Relaxed crystal structures

Cs2ReF6 (P-3m1), relaxed in r2SCAN:
{"group": "P-3m1", "cell": {"a": 6.298, "c": 4.962}, "sites": [["Cs", "2d", "1/3", "2/3", 0.2968], ["Re", "1a", 0, 0, 0], ["F", "6i", 0.1511, 0.8489, 0.7842]]}

AgZn2F6 (P21/c), relaxed in r2SCAN:
{"group": "P2_1/n", "cell": {"a": 4.771, "b": 4.788, "c": 9.876, "beta": 92.12}, "sites": [["Zn", "4e", -0.0029, 0.0162, 0.3321], ["Ag", "2a", 0, 0, 0], ["F", "4e", 0.3182, 0.3107, 0.0044], ["F", "4e", 0.1978, 0.8073, 0.1741], ["F", "4e", 0.2009, 0.7645, 0.8126]]}

KAg2F6 (P4/m), relaxed in r2SCAN:
{"group": "P4/m", "cell": {"a": 5.982, "c": 8.463}, "sites": [["K", "2g", 0, 0, 0.2497], ["Ag", "2e", 0, 0.5, 0], ["Ag", "2f", 0, 0.5, 0.5], ["F", "4i", 0, 0.5, 0.2357], ["F", "4j", 0.2065, 0.2472, 0], ["F", "4k", 0.2299, 0.237, 0.5]]}

Ag2CuF6 (P2/m), relaxed in r2SCAN:
{"group": "P2/m", "cell": {"a": 5.627, "b": 7.929, "c": 5.748, "beta": 93.87}, "sites": [["Ag", "1a", 0, 0, 0], ["Ag", "1h", 0.5, 0.5, 0.5], ["Ag", "2j", 0.5, 0.2524, 0], ["Cu", "1b", 0, 0.5, 0], ["Cu", "1g", 0.5, 0, 0.5], ["F", "2i", 0, 0.2606, 0], ["F", "2l", 0.5, 0.239, 0.5], ["F", "2m", 0.2084, 0, 0.3113], ["F", "2m", 0.3506, 0, 0.7852], ["F", "2n", 0.2037, 0.5, 0.7574], ["F", "2n", 0.2912, 0.5, 0.1896]]}

Ag2AuF6 (P42/m), relaxed in r2SCAN:
{"group": "P4_2/m", "cell": {"a": 6.083, "c": 8.264}, "sites": [["Ag", "2e", 0, 0, 0.25], ["Ag", "2c", 0, 0.5, 0], ["Au", "2d", 0, 0.5, 0.5], ["F", "4i", 0, 0.5, 0.264], ["F", "4j", 0.1108, 0.1864, 0], ["F", "4j", 0.3371, 0.7251, 0]]}

Ag2(BF4)F2 (Pm), relaxed in r2SCANh:
{"group": "Pm", "cell": {"a": 4.237, "b": 5.061, "c": 6.683, "beta": 94.62}, "sites": [["Ag", "1a", 0, 0, 0], ["Ag", "1a", 0.4401, 0, 0.5412], ["B", "1b", 0.5859, 0.5, 0.8973], ["F", "1a", 0.0702, 0, 0.2986], ["F", "1a", 0.9238, 0, 0.6954], ["F", "1b", 0.4727, 0.5, 0.6981], ["F", "1b", 0.9159, 0.5, 0.9193], ["F", "2c", 0.4867, 0.271, 0.9947]]}

Li2AgF6 (P-1), relaxed in r2SCAN:
{"group": "P-1", "cell": {"a": 3.293, "b": 7.837, "c": 9.014, "alpha": 93.99, "beta": 94.97, "gamma": 97.12}, "sites": [["Li", "2i", 0.0064, 0.1229, 0.3931], ["Li", "2i", 0.3277, 0.8011, 0.304], ["Ag", "1a", 0, 0, 0], ["Ag", "1h", 0.5, 0.5, 0.5], ["F", "2i", 0.0236, 0.8607, 0.8191], ["F", "2i", 0.1239, 0.1184, 0.6131], ["F", "2i", 0.1644, 0.5594, 0.3324], ["F", "2i", 0.3225, 0.8489, 0.1055], ["F", "2i", 0.3994, 0.5146, 0.9314], ["F", "2i", 0.4496, 0.7253, 0.5933]]}
